Relaxed structures from a DFT study of an adlayer of CH3CH(CH3)O on Si-terminated TiSi(210) (axes b < c < a)

They can include metastable forms and reference structures, such as a clean host or a free molecule. Learned potentials proposed many of the starting structures, and made any amorphous part.

A slab (C15H35O5Si32Ti32), relaxed in rev-vdW-DF2 with the first 36 atoms held:
119
Lattice="10.9641 0 0 -4.5495 8.8918 0 0 0 27.5" pbc="T T F"
Si -0.157 1.901 6
Si 4.657 3.206 6
Si -2.432 6.347 6
Si 2.382 7.652 6
Ti 2.087 3.151 6.142
Ti 6.984 4.295 6.142
Ti -0.188 7.597 6.142
Ti 4.709 8.741 6.142
Ti 1.447 0.019 6.636
Ti 6.344 1.162 6.636
Ti -0.828 4.465 6.636
Ti 4.069 5.608 6.636
Si 3.774 1.107 6.778
Si 8.588 2.413 6.778
Si 1.499 5.553 6.778
Si 6.313 6.859 6.778
Si 8.401 0.67 8.426
Si 2.251 1.975 8.426
Si 6.126 5.116 8.426
Si -0.024 6.421 8.426
Ti -0.319 1.92 8.568
Ti 4.578 3.064 8.568
Ti -2.594 6.366 8.568
Ti 2.303 7.51 8.568
Ti 7.73 3.234 9.062
Ti 1.663 4.377 9.062
Ti 5.455 7.68 9.062
Ti -0.612 8.823 9.062
Si 6.182 1.181 9.204
Si -0.907 4.322 9.204
Si 3.907 5.627 9.204
Si -3.182 8.768 9.204
Si -0.155 0.744 10.852
Si 3.72 3.885 10.852
Si -2.43 5.19 10.852
Si 1.445 8.331 10.852
Ti 8.245 0.662 11.018
Ti 2.163 1.845 11
Ti 5.972 5.101 11.025
Ti -0.101 6.288 11.025
Ti -0.702 3.146 11.447
Ti 5.35 2.042 11.455
Ti 3.038 6.471 11.509
Ti -2.984 7.598 11.466
Si 7.677 3.097 11.706
Si 1.518 4.382 11.679
Si 5.387 7.532 11.715
Si -0.744 8.857 11.677
Ti -0.166 0.62 13.331
Ti 3.601 3.872 13.342
Ti -2.453 5.055 13.345
Si -0.977 7.158 13.414
Ti 1.33 8.327 13.386
Si 1.334 2.689 13.461
Si 6.183 3.936 13.49
Si 3.957 8.405 13.494
Si 5.213 1.835 14.018
Si -0.932 3.055 14.007
Ti 0.591 5.196 14.104
Si 3.084 6.219 14.09
Si -3.18 7.593 14.058
Ti 2.925 0.794 14.164
Ti 7.805 1.91 14.2
Ti 5.633 6.346 14.249
O 1.756 6.921 15.05
O 0.187 4.938 15.884
O 2.916 0.938 15.959
O 7.67 2.16 15.99
H -2.522 5.568 16.031
O 5.693 6.42 16.078
H 5.677 0.18 16.417
C 1.708 7.031 16.537
H 1.012 2.757 16.58
H 5.294 3.451 16.558
H 2.876 8.86 16.621
H 9.665 0.046 16.671
H -1.391 6.762 16.697
H 0.544 1.062 16.793
H -1.141 3.71 16.816
H 3.703 6.228 16.821
H 0.682 6.75 16.773
C -0.718 4.725 16.947
H 2.404 5.015 16.888
C -1.822 5.762 16.863
C 1.901 8.466 16.911
H 7.631 3.909 17.006
H -3.8 7.446 17.037
C 2.6 1.452 17.236
C 1.143 1.875 17.219
C 7.303 2.87 17.164
C 2.676 6.045 17.155
C 6.134 7.095 17.249
H 5.391 1.871 17.385
H 3.237 2.342 17.403
C 5.792 2.889 17.363
C 5.269 8.309 17.56
H -2.394 5.786 17.799
H 4.291 7.998 17.944
H 1.782 8.569 18.003
H 3.946 0.068 18.242
H 0.776 2.096 18.233
H 9.105 2.205 18.19
H -2.31 8.441 18.223
H 10.303 0.021 18.34
C 2.907 0.419 18.317
H 5.545 3.372 18.32
C -0.061 4.811 18.333
H 6.718 5.259 18.284
H 2.64 6.141 18.252
C 8.031 2.315 18.388
H 0.878 4.252 18.388
C 6.138 6.168 18.463
H 0.135 5.855 18.62
H 7.633 1.335 18.683
H 5.112 5.874 18.724
H -0.756 4.39 19.076
H 7.901 3.005 19.237
H 2.761 0.863 19.314
H 6.574 6.696 19.326

A slab (C18H42O6Si32Ti32), relaxed in rev-vdW-DF2 with the first 36 atoms held:
130
Lattice="10.9641 0 0 -4.5495 8.8918 0 0 0 27.5" pbc="T T F"
Si -0.157 1.901 6
Si 4.657 3.206 6
Si -2.432 6.347 6
Si 2.382 7.652 6
Ti 2.087 3.151 6.142
Ti 6.984 4.295 6.142
Ti -0.188 7.597 6.142
Ti 4.709 8.741 6.142
Ti 1.447 0.019 6.636
Ti 6.344 1.162 6.636
Ti -0.828 4.465 6.636
Ti 4.069 5.608 6.636
Si 3.774 1.107 6.778
Si 8.588 2.413 6.778
Si 1.499 5.553 6.778
Si 6.313 6.859 6.778
Si 8.401 0.67 8.426
Si 2.251 1.975 8.426
Si 6.126 5.116 8.426
Si -0.024 6.421 8.426
Ti -0.319 1.92 8.568
Ti 4.578 3.064 8.568
Ti -2.594 6.366 8.568
Ti 2.303 7.51 8.568
Ti 7.73 3.234 9.062
Ti 1.663 4.377 9.062
Ti 5.455 7.68 9.062
Ti -0.612 8.823 9.062
Si 6.182 1.181 9.204
Si -0.907 4.322 9.204
Si 3.907 5.627 9.204
Si -3.182 8.768 9.204
Si -0.155 0.744 10.852
Si 3.72 3.885 10.852
Si -2.43 5.19 10.852
Si 1.445 8.331 10.852
Ti 8.245 0.653 11.015
Ti 2.171 1.837 11.009
Ti 5.983 5.092 11.021
Ti -0.099 6.288 11.015
Ti -0.673 3.151 11.425
Ti -2.982 7.589 11.438
Ti 5.33 2.035 11.529
Ti 3.029 6.48 11.483
Si 7.715 3.063 11.739
Si 1.534 4.381 11.673
Si 5.379 7.537 11.655
Si -0.753 8.866 11.707
Ti -2.418 5.05 13.345
Ti -0.165 0.572 13.354
Si 1.31 2.665 13.426
Ti 3.637 3.833 13.354
Si -0.969 7.177 13.404
Ti 1.324 8.286 13.39
Si 6.279 3.894 13.475
Si 3.934 8.392 13.452
Si -0.965 3.01 13.95
Ti 0.572 5.191 14.045
Si 3.082 6.181 14.019
Ti 5.648 6.339 13.995
Si -3.146 7.551 14.007
Si 5.363 1.745 14.138
Ti 2.841 0.777 14.48
Ti 7.889 1.78 14.543
O 1.764 6.869 15.018
O 4.083 2.635 15.083
H 0.111 0.248 15.736
H 8.284 4.56 15.738
O 0.114 4.931 15.821
O 5.74 6.573 15.81
H 3.24 4.948 16.166
O 2.582 0.587 16.329
H 5.566 4.741 16.34
H -1.992 6.126 16.254
O 7.983 1.738 16.399
H 6.334 3.145 16.417
H -0.355 7.482 16.419
H 0.74 8.879 16.411
C 4.187 3.096 16.491
H 2.08 3.639 16.467
C 1.73 6.99 16.496
H 9.531 0.088 16.614
C -2.137 5.081 16.554
H 3.869 6.918 16.603
H -0.854 3.35 16.672
H -3.522 7.194 16.707
C 6.048 8.777 16.666
C 5.504 3.749 16.784
C 3.055 4.043 16.757
C -0.777 4.45 16.801
H 1.535 5.978 16.85
C 6.355 7.308 16.844
C 0.578 7.875 16.832
H 3.17 8.546 16.754
C 3.035 7.494 17.015
H 4.088 2.181 17.067
H 8.176 5.055 17.439
H 0.076 0.47 17.471
H 1.295 2.245 17.685
C 2.735 0.607 17.751
H 5.773 1.484 17.835
C 7.882 2.067 17.795
H 7.783 3.162 17.834
H 3.044 4.326 17.821
H 3.798 0.816 17.946
H 5.589 3.855 17.877
H 0.496 7.952 17.925
H -1.732 7.302 17.956
H 3.046 7.389 18.112
H -0.931 2.081 18.24
C -0.27 4.758 18.215
H 4.991 6.232 18.178
C 5.957 6.742 18.23
C 1.907 1.724 18.428
H 0.716 4.311 18.398
H -0.197 5.841 18.382
C 6.651 1.466 18.482
C -2.08 8.184 18.495
H 6.696 6.013 18.596
C 9.094 1.704 18.651
H -3.134 8.06 18.743
H 6.831 0.43 18.793
H 9.176 0.62 18.799
H 2.552 2.465 18.918
H -0.971 4.352 18.96
H 5.87 7.537 18.984
H 1.235 1.314 19.196
H 6.426 2.056 19.386
H -1.53 8.233 19.451
H 8.945 2.167 19.641

A slab (C18H42O6Si32Ti32), relaxed in rev-vdW-DF2 with the first 36 atoms held:
130
Lattice="10.9641 0 0 -4.5495 8.8918 0 0 0 27.5" pbc="T T F"
Si -0.157 1.901 6
Si 4.657 3.206 6
Si -2.432 6.347 6
Si 2.382 7.652 6
Ti 2.087 3.151 6.142
Ti 6.984 4.295 6.142
Ti -0.188 7.597 6.142
Ti 4.709 8.741 6.142
Ti 1.447 0.019 6.636
Ti 6.344 1.162 6.636
Ti -0.828 4.465 6.636
Ti 4.069 5.608 6.636
Si 3.774 1.107 6.778
Si 8.588 2.413 6.778
Si 1.499 5.553 6.778
Si 6.313 6.859 6.778
Si 8.401 0.67 8.426
Si 2.251 1.975 8.426
Si 6.126 5.116 8.426
Si -0.024 6.421 8.426
Ti -0.319 1.92 8.568
Ti 4.578 3.064 8.568
Ti -2.594 6.366 8.568
Ti 2.303 7.51 8.568
Ti 7.73 3.234 9.062
Ti 1.663 4.377 9.062
Ti 5.455 7.68 9.062
Ti -0.612 8.823 9.062
Si 6.182 1.181 9.204
Si -0.907 4.322 9.204
Si 3.907 5.627 9.204
Si -3.182 8.768 9.204
Si -0.155 0.744 10.852
Si 3.72 3.885 10.852
Si -2.43 5.19 10.852
Si 1.445 8.331 10.852
Ti 8.245 0.654 11.015
Ti 2.169 1.841 11.015
Ti 5.982 5.087 11.022
Ti -0.103 6.292 11.019
Ti -2.976 7.591 11.444
Ti 5.335 2.039 11.488
Ti -0.678 3.153 11.455
Ti 3.034 6.482 11.489
Si 7.711 3.064 11.737
Si 1.53 4.389 11.687
Si 5.391 7.535 11.664
Si -0.756 8.867 11.714
Ti 3.631 3.823 13.345
Ti -2.414 5.037 13.35
Ti -0.158 0.58 13.351
Si 1.306 2.672 13.437
Si -0.977 7.174 13.431
Ti 1.332 8.258 13.356
Si 3.95 8.407 13.447
Si 6.272 3.882 13.481
Si -0.939 3.031 14.019
Si 3.113 6.173 14.027
Ti 5.643 6.311 14.031
Si -3.179 7.53 14.017
Si 5.364 1.711 14.056
Ti 0.601 5.225 14.112
Ti 2.761 0.697 14.545
Ti 7.861 1.82 14.548
O 4.041 2.495 14.994
O 1.856 6.977 15
H 8.439 4.639 15.753
O 5.79 6.467 15.845
O 0.207 5.107 15.915
H -0.167 0.353 16.077
H 2.754 8.421 16.102
H 2.636 4.379 16.175
H 5.033 0.126 16.332
H 5.047 4.739 16.263
C 2.08 7.578 16.323
O 2.48 0.441 16.396
O 7.773 1.813 16.401
H 1.909 2.8 16.447
C 4.076 2.845 16.43
H 4.652 8.544 16.412
H -2.026 6.18 16.515
H -0.01 7.332 16.548
H 6.178 3.397 16.55
H -0.687 3.449 16.692
C 2.738 3.448 16.741
C -2.064 5.093 16.654
C 5.181 3.789 16.775
H -3.595 7.334 16.77
C 0.752 8.071 16.812
C 5.674 8.628 16.791
H 4.226 1.885 16.918
C -0.663 4.544 16.872
H 3.647 6.202 16.857
C 6.277 7.245 16.913
C 2.735 6.627 17.288
H 8.224 4.856 17.487
H 2.052 5.829 17.581
H 10.215 0.25 17.751
H 7.989 0.361 17.809
C 2.572 0.494 17.826
C 7.784 1.441 17.784
H 0.882 1.903 17.803
H 2.676 3.677 17.813
H 5.114 3.985 17.855
H 0.775 8.199 17.901
H 5.599 1.37 18.015
H 9.836 2.151 18.047
H 3.517 1.01 18.063
H -1.177 7.356 18.067
H 3.01 7.196 18.191
C -0.147 4.814 18.292
C 6 6.593 18.276
H 6.605 5.687 18.419
H 0.072 5.879 18.431
H 4.948 6.318 18.386
C 1.452 1.306 18.517
H 0.77 4.247 18.496
C -1.869 8.041 18.549
C 6.488 1.662 18.57
C 8.878 2.151 18.568
H -2.83 7.54 18.66
H 8.582 3.189 18.761
H 6.384 2.705 18.893
H 0.753 0.646 19.047
H -0.892 4.529 19.046
H 6.24 7.294 19.088
H 1.884 1.99 19.262
H 6.539 1.036 19.477
H 9.01 1.653 19.543
H -1.488 8.245 19.565

A slab (C18H42O6Si32Ti32), relaxed in rev-vdW-DF2 with the first 36 atoms held:
130
Lattice="10.9641 0 0 -4.5495 8.8918 0 0 0 27.5" pbc="T T F"
Si -0.157 1.901 6
Si 4.657 3.206 6
Si -2.432 6.347 6
Si 2.382 7.652 6
Ti 2.087 3.151 6.142
Ti 6.984 4.295 6.142
Ti -0.188 7.597 6.142
Ti 4.709 8.741 6.142
Ti 1.447 0.019 6.636
Ti 6.344 1.162 6.636
Ti -0.828 4.465 6.636
Ti 4.069 5.608 6.636
Si 3.774 1.107 6.778
Si 8.588 2.413 6.778
Si 1.499 5.553 6.778
Si 6.313 6.859 6.778
Si 8.401 0.67 8.426
Si 2.251 1.975 8.426
Si 6.126 5.116 8.426
Si -0.024 6.421 8.426
Ti -0.319 1.92 8.568
Ti 4.578 3.064 8.568
Ti -2.594 6.366 8.568
Ti 2.303 7.51 8.568
Ti 7.73 3.234 9.062
Ti 1.663 4.377 9.062
Ti 5.455 7.68 9.062
Ti -0.612 8.823 9.062
Si 6.182 1.181 9.204
Si -0.907 4.322 9.204
Si 3.907 5.627 9.204
Si -3.182 8.768 9.204
Si -0.155 0.744 10.852
Si 3.72 3.885 10.852
Si -2.43 5.19 10.852
Si 1.445 8.331 10.852
Ti 8.241 0.662 11.022
Ti 2.156 1.842 11.008
Ti 5.966 5.113 10.999
Ti -0.104 6.288 11.016
Ti 5.351 2.032 11.402
Ti 3.081 6.489 11.429
Ti -2.973 7.6 11.443
Ti -0.714 3.169 11.467
Si 7.639 3.099 11.662
Si 1.531 4.413 11.724
Si 5.409 7.512 11.693
Si -0.756 8.866 11.69
Ti -0.161 0.516 13.359
Si 1.284 2.637 13.421
Ti -2.437 5.005 13.374
Si -0.983 7.133 13.371
Ti 1.295 8.336 13.372
Si 3.933 8.371 13.439
Si 6.143 3.914 13.462
Ti 3.488 3.889 13.847
Si 5.066 1.815 13.891
Si -1.022 2.854 13.957
Si 2.939 6.361 13.967
Si -3.238 7.45 14.018
Ti 7.662 1.803 14.07
Ti 2.805 0.656 14.214
Ti 0.628 5.287 14.169
Ti 5.504 6.295 14.332
O -1.078 4.247 15.051
H 1.935 8.459 15.39
H 0.155 8.101 15.618
O 3.245 3.853 15.655
O 7.623 1.657 15.894
O 0.825 5.809 15.95
O 2.845 0.454 16.034
C 1.136 8.154 16.104
O 5.598 6.272 16.171
H 5.219 8.691 16.289
H 10.109 1.53 16.378
H 7.99 5.693 16.426
H 5.008 1.767 16.491
H 8.683 3.373 16.451
H 5.469 3.453 16.525
C -1.479 4.119 16.479
H -1.266 6.19 16.512
H 2.558 6.62 16.636
H 2.746 2.235 16.73
C 1.465 6.805 16.719
H 5.643 0.083 16.823
H 0.409 3.063 16.777
C 9.596 0.708 16.882
C 3.365 3.124 16.87
C -1.998 5.469 16.873
H -3.751 7.913 16.852
C 8.118 0.986 17.037
C 4.821 2.713 17.006
H 7.605 0.015 17.073
H -1.232 7.728 17.133
C -0.319 3.658 17.348
H 4.359 5.149 17.252
C -1.76 8.671 17.288
C 5.171 5.842 17.466
H 6.797 4.381 17.692
C -3.195 8.404 17.658
H 0.207 4.512 17.766
H 2.354 4.796 17.757
H 0.89 0.477 17.89
H 10.043 0.57 17.867
H 3.838 7.526 17.88
H -2.068 5.549 17.966
H 5.105 2.62 18.057
C 2.812 3.871 18.093
H -0.695 3.037 18.174
C 1.074 6.809 18.209
C 6.25 5.124 18.276
H -0.009 6.903 18.341
H 4.517 0.645 18.372
C 7.779 1.68 18.359
H 8.176 2.702 18.423
C 4.606 6.931 18.373
C 3.45 0.456 18.496
H 6.697 1.727 18.517
H 2.033 3.28 18.595
H -3.242 7.779 18.562
H 6.96 5.843 18.701
H 1.548 7.676 18.695
H 2.945 1.387 18.779
H 3.58 4.104 18.844
H 1.399 5.918 18.756
H 5.392 7.596 18.751
H 5.765 4.603 19.116
H 8.215 1.094 19.183
H 4.14 6.436 19.239
H -1.209 8.651 19.342

A slab (C18H42O6Si32Ti32), relaxed in rev-vdW-DF2 with the first 36 atoms held:
130
Lattice="10.9641 0 0 -4.5495 8.8918 0 0 0 27.5" pbc="T T F"
Si -0.157 1.901 6
Si 4.657 3.206 6
Si -2.432 6.347 6
Si 2.382 7.652 6
Ti 2.087 3.151 6.142
Ti 6.984 4.295 6.142
Ti -0.188 7.597 6.142
Ti 4.709 8.741 6.142
Ti 1.447 0.019 6.636
Ti 6.344 1.162 6.636
Ti -0.828 4.465 6.636
Ti 4.069 5.608 6.636
Si 3.774 1.107 6.778
Si 8.588 2.413 6.778
Si 1.499 5.553 6.778
Si 6.313 6.859 6.778
Si 8.401 0.67 8.426
Si 2.251 1.975 8.426
Si 6.126 5.116 8.426
Si -0.024 6.421 8.426
Ti -0.319 1.92 8.568
Ti 4.578 3.064 8.568
Ti -2.594 6.366 8.568
Ti 2.303 7.51 8.568
Ti 7.73 3.234 9.062
Ti 1.663 4.377 9.062
Ti 5.455 7.68 9.062
Ti -0.612 8.823 9.062
Si 6.182 1.181 9.204
Si -0.907 4.322 9.204
Si 3.907 5.627 9.204
Si -3.182 8.768 9.204
Si -0.155 0.744 10.852
Si 3.72 3.885 10.852
Si -2.43 5.19 10.852
Si 1.445 8.331 10.852
Ti 8.244 0.652 11.02
Ti 2.171 1.836 11.008
Ti 5.982 5.092 11.024
Ti -0.098 6.286 11.016
Ti -0.67 3.152 11.42
Ti -2.986 7.59 11.446
Ti 5.332 2.037 11.532
Ti 3.03 6.48 11.471
Si 7.719 3.065 11.741
Si 1.537 4.375 11.669
Si 5.379 7.535 11.665
Si -0.755 8.867 11.701
Ti -2.422 5.053 13.347
Ti -0.166 0.568 13.353
Si 1.309 2.659 13.426
Ti 3.645 3.812 13.36
Si -0.981 7.181 13.393
Ti 1.32 8.28 13.376
Si 6.286 3.896 13.484
Si 3.929 8.393 13.465
Si -0.983 2.991 13.934
Ti 0.55 5.175 14.014
Si 3.085 6.163 13.992
Ti 5.647 6.343 14.027
Si -3.149 7.556 14.034
Si 5.392 1.74 14.145
Ti 2.848 0.788 14.469
Ti 7.898 1.769 14.618
O 1.722 6.814 14.955
O 4.131 2.622 15.101
H 8.316 4.518 15.767
O 0.086 4.897 15.778
O 5.715 6.571 15.844
H 0.246 0.333 15.97
H 3.335 4.943 16.165
H 9.507 0.02 16.349
O 2.574 0.607 16.319
H 5.727 4.647 16.271
H -2.05 6.097 16.348
H 0.607 8.776 16.279
C 1.665 6.93 16.429
H -0.438 7.352 16.355
O 7.987 1.751 16.476
C 4.261 3.082 16.513
H 2.16 3.646 16.476
H 3.096 8.471 16.487
H 6.426 3.048 16.634
C -2.138 5.034 16.604
H 3.796 6.851 16.607
C 0.486 7.787 16.747
C 5.976 8.783 16.714
H -0.804 3.35 16.754
C 5.587 3.716 16.82
C 3.138 4.047 16.766
C -0.749 4.455 16.824
H 1.509 5.915 16.788
H -3.579 7.193 16.793
C 6.295 7.307 16.901
C 2.956 7.476 16.917
H 4.15 2.17 17.093
H 8.171 4.929 17.479
H 10.653 0.46 17.642
H 1.162 2.214 17.59
C 2.669 0.646 17.743
H 5.856 0.98 17.742
H 3.123 4.342 17.827
H 0.405 7.91 17.834
C 7.983 1.433 17.879
H 5.58 3.967 17.893
H 8.466 0.454 17.964
H 3.721 0.88 17.978
H -1.774 7.343 17.981
H 2.933 7.531 18.016
C -0.172 4.857 18.191
H 4.892 6.243 18.206
H 0.835 4.446 18.335
H -0.12 5.946 18.292
C 5.867 6.736 18.274
C 1.791 1.757 18.363
C 6.582 1.303 18.488
H -1.109 2.389 18.456
C -2.142 8.228 18.501
H 6.59 5.991 18.64
H -3.198 8.092 18.735
C 8.803 2.362 18.753
H 2.398 2.547 18.823
H 8.392 3.379 18.76
H 6.238 2.249 18.927
H -0.806 4.488 19.005
H 5.786 7.528 19.033
H 1.132 1.353 19.145
H 6.608 0.55 19.292
H -1.608 8.298 19.465
H 8.755 1.976 19.785

A slab (C21H49O7Si32Ti32), relaxed in rev-vdW-DF2 with the first 36 atoms held:
141
Lattice="10.9641 0 0 -4.5495 8.8918 0 0 0 27.5" pbc="T T F"
Si -0.157 1.901 6
Si 4.657 3.206 6
Si -2.432 6.347 6
Si 2.382 7.652 6
Ti 2.087 3.151 6.142
Ti 6.984 4.295 6.142
Ti -0.188 7.597 6.142
Ti 4.709 8.741 6.142
Ti 1.447 0.019 6.636
Ti 6.344 1.162 6.636
Ti -0.828 4.465 6.636
Ti 4.069 5.608 6.636
Si 3.774 1.107 6.778
Si 8.588 2.413 6.778
Si 1.499 5.553 6.778
Si 6.313 6.859 6.778
Si 8.401 0.67 8.426
Si 2.251 1.975 8.426
Si 6.126 5.116 8.426
Si -0.024 6.421 8.426
Ti -0.319 1.92 8.568
Ti 4.578 3.064 8.568
Ti -2.594 6.366 8.568
Ti 2.303 7.51 8.568
Ti 7.73 3.234 9.062
Ti 1.663 4.377 9.062
Ti 5.455 7.68 9.062
Ti -0.612 8.823 9.062
Si 6.182 1.181 9.204
Si -0.907 4.322 9.204
Si 3.907 5.627 9.204
Si -3.182 8.768 9.204
Si -0.155 0.744 10.852
Si 3.72 3.885 10.852
Si -2.43 5.19 10.852
Si 1.445 8.331 10.852
Ti 8.257 0.648 11.004
Ti 2.171 1.825 11.008
Ti 5.977 5.073 11.04
Ti -0.106 6.289 11.033
Ti -0.679 3.158 11.361
Ti 3.049 6.478 11.428
Ti -2.95 7.608 11.436
Ti 5.347 2.043 11.494
Si 1.525 4.378 11.656
Si 5.459 7.498 11.743
Si -0.744 8.875 11.739
Si 7.729 3.066 11.771
Ti 3.633 3.708 13.321
Ti -2.505 5.124 13.335
Si 1.244 2.641 13.364
Si -1.023 7.16 13.412
Ti 1.336 8.2 13.375
Si 3.91 8.325 13.362
Si 6.24 3.908 13.534
Ti -0.273 0.573 13.553
Si -1.155 3.055 13.779
Si 3.29 6.101 13.937
Ti 0.537 5.179 13.999
Si -3.305 7.505 14.02
Si 5.625 1.678 14.085
Ti 2.919 0.558 14.539
Ti 5.702 6.086 14.789
O 4.028 2.367 14.902
O 1.875 6.696 14.88
Ti 8.285 1.507 15.055
O 10.001 0.657 15.527
H 8.45 4.755 15.483
O 0.082 4.971 15.784
H 0.409 2.822 15.868
H 2.275 4.075 15.883
H 2.942 8.764 16.161
H 1.636 1.639 16.281
C 3.931 2.793 16.311
H 3.794 4.953 16.272
C 1.962 6.939 16.325
H 4.108 7.414 16.327
H 0.755 8.667 16.255
H -2.257 6.291 16.385
H -0.176 7.176 16.427
O 2.892 0.191 16.462
H 5.973 3.447 16.544
C 3.187 4.074 16.492
C -2.204 5.198 16.452
C 0.703 2.079 16.607
C 3.14 7.801 16.643
H 5.707 1.716 16.701
H 3.307 2.031 16.734
O 5.733 5.973 16.663
C 0.743 7.675 16.728
C -0.353 1.032 16.78
H -1.012 3.539 16.757
C -0.846 4.627 16.785
H 1.991 5.955 16.797
O 7.99 1.965 16.896
C 5.274 2.693 16.928
H -3.716 8.121 17.047
H 8.001 4.815 17.138
H 9.8 1.489 17.327
H 2.863 4.126 17.544
C 6.452 8.69 17.539
H 0.879 2.591 17.558
H 5.572 8.057 17.64
H 3.167 8.008 17.713
H 0.776 7.788 17.816
C 3.242 0.32 17.868
H 4.317 0.523 17.865
H 5.17 2.769 18.019
H 5.547 4.516 18.047
H -1.597 7.059 18.018
C 5.595 5.604 18.054
C -0.277 4.968 18.172
H 0.177 5.957 18.195
C 7.807 2.172 18.297
H 3.396 5.901 18.273
H 6.09 0.768 18.399
H 7.311 3.157 18.387
H 0.362 0.08 18.548
H 2.87 2.472 18.499
H 0.506 4.247 18.452
H 7.738 5.882 18.553
C -1.546 7.929 18.667
C 2.692 1.438 18.805
H -1.112 2.897 18.786
C 4.332 6.065 18.806
H -1.055 4.942 18.948
C 6.917 1.131 19.009
H 1.631 1.328 19.049
C 6.751 5.965 19
H 4.396 7.12 19.107
C 9.069 2.252 19.182
H -2.473 7.984 19.245
H 7.511 0.264 19.336
H 9.496 1.255 19.369
H 6.642 6.976 19.409
H -0.724 7.776 19.385
H 3.253 1.289 19.744
H 4.292 5.47 19.734
H 6.494 1.592 19.917
H 6.708 5.264 19.851
H 8.758 2.663 20.157

A slab (C21H49O7Si32Ti32), relaxed in rev-vdW-DF2 with the first 36 atoms held:
141
Lattice="10.9641 0 0 -4.5495 8.8918 0 0 0 27.5" pbc="T T F"
Si -0.157 1.901 6
Si 4.657 3.206 6
Si -2.432 6.347 6
Si 2.382 7.652 6
Ti 2.087 3.151 6.142
Ti 6.984 4.295 6.142
Ti -0.188 7.597 6.142
Ti 4.709 8.741 6.142
Ti 1.447 0.019 6.636
Ti 6.344 1.162 6.636
Ti -0.828 4.465 6.636
Ti 4.069 5.608 6.636
Si 3.774 1.107 6.778
Si 8.588 2.413 6.778
Si 1.499 5.553 6.778
Si 6.313 6.859 6.778
Si 8.401 0.67 8.426
Si 2.251 1.975 8.426
Si 6.126 5.116 8.426
Si -0.024 6.421 8.426
Ti -0.319 1.92 8.568
Ti 4.578 3.064 8.568
Ti -2.594 6.366 8.568
Ti 2.303 7.51 8.568
Ti 7.73 3.234 9.062
Ti 1.663 4.377 9.062
Ti 5.455 7.68 9.062
Ti -0.612 8.823 9.062
Si 6.182 1.181 9.204
Si -0.907 4.322 9.204
Si 3.907 5.627 9.204
Si -3.182 8.768 9.204
Si -0.155 0.744 10.852
Si 3.72 3.885 10.852
Si -2.43 5.19 10.852
Si 1.445 8.331 10.852
Ti 2.17 1.819 11.02
Ti 5.973 5.09 11.009
Ti -0.114 6.29 11.028
Ti 8.244 0.651 11.082
Ti -0.708 3.169 11.396
Ti 3.037 6.465 11.436
Ti -2.939 7.613 11.44
Ti 5.374 2.033 11.496
Si 1.502 4.37 11.637
Si 7.695 3.121 11.685
Si 5.459 7.503 11.73
Si 3.83 0.003 11.806
Si 1.141 2.65 13.297
Ti -2.566 5.119 13.314
Ti 3.571 3.61 13.357
Si 6.112 3.93 13.388
Si -1.011 7.116 13.411
Ti 1.379 8.089 13.36
Si 3.975 8.241 13.448
Si 6.854 1.538 13.545
Ti -0.209 0.535 13.56
Si 9.423 2.808 13.728
Si 3.276 6.011 13.946
Ti 0.518 5.106 13.995
Si -3.289 7.469 14.019
Ti 2.898 0.5 14.623
Ti 5.703 6.05 14.765
O 3.68 2.349 14.877
O 1.853 6.595 14.892
H 8.372 4.61 15.408
Ti 8.508 1.252 15.455
O 10.238 0.468 15.605
O -0.016 4.811 15.732
H 0.504 2.712 15.875
H 5.777 1.681 16.143
H 6.021 3.441 16.056
H 2.243 4.006 16.145
H 2.837 8.599 16.106
C 3.953 2.743 16.236
H 3.786 4.901 16.279
C 1.914 6.813 16.344
H 0.698 8.537 16.266
H 1.785 1.631 16.402
C -2.299 5.013 16.402
H -2.358 6.108 16.392
H -0.229 7.038 16.417
O 2.913 0.112 16.527
C 5.418 2.647 16.517
H 4.065 7.31 16.452
C 3.24 4.011 16.6
C 0.82 2.033 16.667
H -1.083 3.353 16.683
C -0.939 4.446 16.728
O 5.727 5.959 16.65
C 0.686 7.539 16.73
C 3.073 7.697 16.692
H 3.493 1.971 16.825
H 1.949 5.826 16.809
C -0.199 0.959 16.87
H 7.902 4.588 17.06
O 7.973 1.77 17.202
H -3.629 8.043 17.246
H 9.919 1.44 17.361
H 0.942 2.604 17.591
H 5.574 2.656 17.6
H 3.108 4.059 17.691
H 3.026 7.984 17.744
C -4.419 8.646 17.702
H 0.712 7.647 17.819
H 5.642 8.038 17.774
C 3.282 0.239 17.926
H 4.363 0.415 17.9
H 5.492 4.427 17.957
C 5.59 5.517 18.017
C -0.411 4.788 18.128
H -1.66 6.994 18.068
H -0.032 5.808 18.176
H 3.406 5.884 18.308
H 0.416 4.124 18.414
H 7.75 5.709 18.499
H 5.868 0.98 18.626
C 7.788 2.043 18.576
H 3.022 2.398 18.552
H 0.42 0.049 18.717
H 7.411 3.084 18.653
C -1.525 7.848 18.726
C 4.364 6.015 18.81
C 2.782 1.378 18.862
H -1.205 4.688 18.882
C 6.772 5.802 18.963
H 1.715 1.329 19.097
H -1.077 2.568 19.051
H 4.47 7.068 19.107
C 6.758 1.12 19.245
C 9.064 1.955 19.43
H 6.699 6.8 19.409
H -0.675 7.641 19.396
H -2.415 7.938 19.358
H 7.195 0.131 19.455
H 9.406 0.913 19.51
H 4.333 5.421 19.739
H 3.328 1.2 19.804
H 6.719 5.073 19.789
H 6.446 1.554 20.208
H 8.826 2.308 20.446
